Relaxed surfaces of MgAsTl (P21/m)

Miller indices refer to the conventional cell with roughly a = 4.7 Å, b = 4.6 Å, c = 7.3 Å, beta = 105.2°. A slab's termination, or an adsorbate's site, needn't be the most stable one. Unless it was free, the lattice is the bulk crystal's, which may come from another functional.

A (001) slab (4 As, 4 Mg and 4 Tl atoms), relaxed in r2SCAN:
12
Lattice="4.6054 0 0 0 4.7313 0 0 0 27.1564" pbc="T T F"
Tl 1.151 2.468 6.95
As 3.454 3.567 8.663
Mg 3.454 1.189 9.95
Mg 1.151 3.583 10.168
As 1.151 1.209 11.417
Tl 3.454 2.816 12.906
Tl 1.151 0 14.25
As 3.454 1.607 15.739
Mg 3.454 3.964 16.989
Mg 1.151 1.626 17.206
As 1.151 3.98 18.493
Tl 3.454 0.348 20.207
